Relaxed crystal structures

Sr4Bi6O19 (I23), relaxed in r2SCAN+rVV10:
{"group": "I23", "cell": {"a": 9.629}, "sites": [["Sr", "8c", 0.1444, 0.1444, 0.1444], ["Bi", "12e", 0.1679, 0.5, 0], ["O", "2a", 0, 0, 0], ["O", "12d", 0.3566, 0, 0], ["O", "24f", 0.0201, 0.2842, 0.6811]]}

Rb2Sr2Au3Bi (R-3m), relaxed in r2SCAN+rVV10:
{"group": "R-3m", "cell": {"a": 5.558, "c": 27.825}, "sites": [["Bi", "3a", 0, 0, 0], ["Rb", "6c", 0, 0, 0.1321], ["Au", "6c", 0, 0, 0.2623], ["Sr", "6c", 0, 0, 0.3801], ["Au", "3b", 0, 0, 0.5]]}

Cs3BaSrAu4Bi (R3m), relaxed in r2SCAN+rVV10:
{"group": "R3m", "cell": {"a": 5.753, "c": 36.258}, "sites": [["Bi", "3a", 0, 0, 0], ["Cs", "3a", 0, 0, 0.1021], ["Au", "3a", 0, 0, 0.2017], ["Ba", "3a", 0, 0, 0.2959], ["Au", "3a", 0, 0, 0.3885], ["Cs", "3a", 0, 0, 0.4969], ["Au", "3a", 0, 0, 0.608], ["Sr", "3a", 0, 0, 0.7006], ["Au", "3a", 0, 0, 0.7914], ["Cs", "3a", 0, 0, 0.8947]]}

Cs2SrAu2Bi2 (I41/amd), relaxed in r2SCAN+rVV10:
{"group": "I4_1/amd", "origin": 2, "cell": {"a": 6.129, "c": 28.933}, "sites": [["Sr", "4a", 0, 0.75, 0.125], ["Au", "8c", 0, 0, 0], ["Bi", "8e", 0, 0.25, 0.0781], ["Cs", "8e", 0, 0.25, 0.5411]]}

Tl3SrBiTe4 (Cm), relaxed in r2SCAN+rVV10:
{"group": "Cm", "cell": {"a": 15.477, "b": 4.644, "c": 10.283, "beta": 114.55}, "sites": [["Sr", "2a", 0, 0, 0.5], ["Bi", "2a", 0.2318, 0, 0.3305], ["Tl", "2a", 0.5854, 0, 0.9572], ["Tl", "2a", 0.3831, 0, 0.0432], ["Tl", "2a", 0.777, 0, 0.7351], ["Te", "2a", 0.8107, 0, 0.198], ["Te", "2a", 0.6154, 0, 0.3967], ["Te", "2a", 0.3902, 0, 0.6038], ["Te", "2a", 0.1578, 0, 0.8222]]}

Cs3Ba2SrBi3 (Amm2), relaxed in r2SCAN+rVV10:
{"group": "Amm2", "cell": {"a": 5.842, "b": 16.169, "c": 9.028}, "sites": [["Sr", "2a", 0, 0, 0.255], ["Ba", "4d", 0, 0.1337, 0.8558], ["Cs", "2b", 0.5, 0, 0.5548], ["Cs", "4e", 0.5, 0.2853, 0.6985], ["Bi", "2b", 0.5, 0, -0.0044], ["Bi", "4d", 0, 0.3363, 0.9773]]}

Cs3SrPtBi (Pmn21), relaxed in r2SCAN+rVV10:
{"group": "Pmn2_1", "cell": {"a": 5.681, "b": 8.893, "c": 9.941}, "sites": [["Sr", "2a", 0, 0.8912, 0.077], ["Bi", "2a", 0, 0.015, 0.4019], ["Cs", "2a", 0, 0.7391, 0.6969], ["Cs", "2a", 0, 0.4448, 0.4129], ["Pt", "2a", 0, 0.5618, 0.0871], ["Cs", "2a", 0, 0.2828, 0.8098]]}

Fr2RaSrBi2 (Pmc21), relaxed in r2SCAN+rVV10:
{"group": "Pmc2_1", "cell": {"a": 5.869, "b": 10.047, "c": 10.087}, "sites": [["Fr", "2a", 0, 0.4075, 0.008], ["Sr", "2a", 0, 0.8313, 0.1427], ["Bi", "2a", 0, 0.1278, 0.3028], ["Fr", "2b", 0.5, 0.0815, 0.9922], ["Ra", "2b", 0.5, 0.6711, 0.8449], ["Bi", "2b", 0.5, 0.343, 0.6979]]}

Cs3SrPtBi (Pmn21), relaxed in r2SCAN:
{"group": "Pmn2_1", "cell": {"a": 5.72, "b": 9.13, "c": 10.039}, "sites": [["Sr", "2a", 0, 0.8898, 0.077], ["Bi", "2a", 0, 0.0172, 0.4003], ["Cs", "2a", 0, 0.7457, 0.6944], ["Cs", "2a", 0, 0.4394, 0.4148], ["Pt", "2a", 0, 0.5687, 0.09], ["Cs", "2a", 0, 0.2819, 0.8147]]}

Fr5Sr3PtBi3 (Pmn21), relaxed in r2SCAN+rVV10:
{"group": "Pmn2_1", "cell": {"a": 5.724, "b": 19.518, "c": 9.716}, "sites": [["Sr", "2a", 0, 0.9448, 0.077], ["Bi", "2a", 0, 0.029, 0.3898], ["Fr", "2a", 0, 0.8763, 0.6563], ["Sr", "2a", 0, 0.2025, 0.4178], ["Bi", "2a", 0, 0.2774, 0.1049], ["Fr", "2a", 0, 0.1304, 0.8348], ["Fr", "2a", 0, 0.4697, 0.0807], ["Pt", "2a", 0, 0.5402, 0.3994], ["Fr", "2a", 0, 0.3901, 0.6766], ["Sr", "2a", 0, 0.6892, 0.4228], ["Bi", "2a", 0, 0.7676, 0.1043], ["Fr", "2a", 0, 0.6226, 0.8159]]}

Fr2RaSrBi2 (P-4m2), relaxed in r2SCAN+rVV10:
{"group": "P-4m2", "cell": {"a": 5.947, "c": 9.137}, "sites": [["Sr", "1a", 0, 0, 0], ["Ra", "1b", 0.5, 0.5, 0], ["Bi", "2g", 0, 0.5, 0.2053], ["Fr", "2g", 0, 0.5, 0.6305]]}

FrRbRaSrBi2 (Pmc21), relaxed in r2SCAN:
{"group": "Pmc2_1", "cell": {"a": 5.849, "b": 10.28, "c": 9.85}, "sites": [["Fr", "2a", 0, 0.4097, 0.008], ["Sr", "2a", 0, 0.8351, 0.1444], ["Bi", "2a", 0, 0.1302, 0.2955], ["Rb", "2b", 0.5, 0.067, 0.9795], ["Ra", "2b", 0.5, 0.669, 0.8436], ["Bi", "2b", 0.5, 0.3349, 0.7085]]}

Fr2SrCaBi2 (Pmc21), relaxed in r2SCAN+rVV10:
{"group": "Pmc2_1", "cell": {"a": 5.697, "b": 9.274, "c": 9.999}, "sites": [["Fr", "2a", 0, 0.4029, 0.0057], ["Ca", "2a", 0, 0.8268, 0.1456], ["Bi", "2a", 0, 0.1279, 0.3197], ["Fr", "2b", 0.5, 0.0939, 1.006], ["Sr", "2b", 0.5, 0.6756, 0.8586], ["Bi", "2b", 0.5, 0.3537, 0.6921]]}

Fr4RaSr2CaBi4 (Pmn21), relaxed in r2SCAN+rVV10:
{"group": "Pmn2_1", "cell": {"a": 11.602, "b": 9.59, "c": 10.079}, "sites": [["Ca", "2a", 0, 0.82, 0.146], ["Ra", "2a", 0, 0.1688, 0.6584], ["Sr", "4b", 0.2523, 0.672, 0.8604], ["Bi", "2a", 0, 0.126, 0.3044], ["Bi", "2a", 0, 0.8417, 0.8245], ["Bi", "4b", 0.2637, 0.3636, 0.6958], ["Fr", "2a", 0, 0.408, 0.0082], ["Fr", "2a", 0, 0.5921, 0.5103], ["Fr", "4b", 0.2487, 0.092, 0.9994]]}

Cs2SrHgBi2 (Pmc21), relaxed in r2SCAN:
{"group": "Pmc2_1", "cell": {"a": 5.214, "b": 11.097, "c": 10.216}, "sites": [["Cs", "2a", 0, 0.3396, 0.006], ["Hg", "2a", 0, 0.6887, 0.0983], ["Bi", "2a", 0, 0.1515, 0.3675], ["Cs", "2b", 0.5, -0.0392, 0.1578], ["Sr", "2b", 0.5, 0.6668, 0.8852], ["Bi", "2b", 0.5, 0.4064, 0.7102]]}

Fr4Sr3CaBi4 (Pm), relaxed in r2SCAN+rVV10:
{"group": "Pm", "cell": {"a": 10.051, "b": 5.732, "c": 9.394, "beta": 90.01}, "sites": [["Fr", "1a", 0.006, 0, 0.404], ["Fr", "1a", 0.5063, 0, 0.5953], ["Ca", "1a", 0.1447, 0, 0.8222], ["Sr", "1a", 0.6476, 0, 0.1685], ["Bi", "1a", 0.3107, 0, 0.1254], ["Bi", "1a", 0.8219, 0, 0.8594], ["Fr", "1b", 0.0036, 0.5, 0.0898], ["Fr", "1b", 0.4997, 0.5, 0.9028], ["Sr", "1b", 0.86, 0.5, 0.6718], ["Sr", "1b", 0.3559, 0.5, 0.3229], ["Bi", "1b", 0.6905, 0.5, 0.3593], ["Bi", "1b", 0.193, 0.5, 0.6433]]}

Fr4Sr3CaBi4 (P-42m), relaxed in r2SCAN+rVV10:
{"group": "P-42m", "cell": {"a": 8.052, "c": 9.041}, "sites": [["Ca", "1a", 0, 0, 0], ["Sr", "1d", 0.5, 0.5, 0], ["Sr", "2e", 0.5, 0, 0], ["Bi", "4n", 0.2439, 0.2439, 0.1937], ["Fr", "4n", 0.2483, 0.2483, 0.6315]]}

Fr4Sr3CaBi4 (P4/nmm), relaxed in r2SCAN+rVV10:
{"group": "P4/nmm", "origin": 2, "cell": {"a": 5.687, "c": 36.209}, "sites": [["Ca", "2a", 0.75, 0.25, 0], ["Sr", "2b", 0.75, 0.25, 0.5], ["Sr", "4f", 0.75, 0.25, 0.2473], ["Bi", "2c", 0.25, 0.25, 0.0434], ["Bi", "2c", 0.25, 0.25, 0.2974], ["Bi", "2c", 0.25, 0.25, 0.5501], ["Bi", "2c", 0.25, 0.25, 0.8029], ["Fr", "2c", 0.25, 0.25, 0.1535], ["Fr", "2c", 0.25, 0.25, 0.4064], ["Fr", "2c", 0.25, 0.25, 0.6592], ["Fr", "2c", 0.25, 0.25, 0.9121]]}
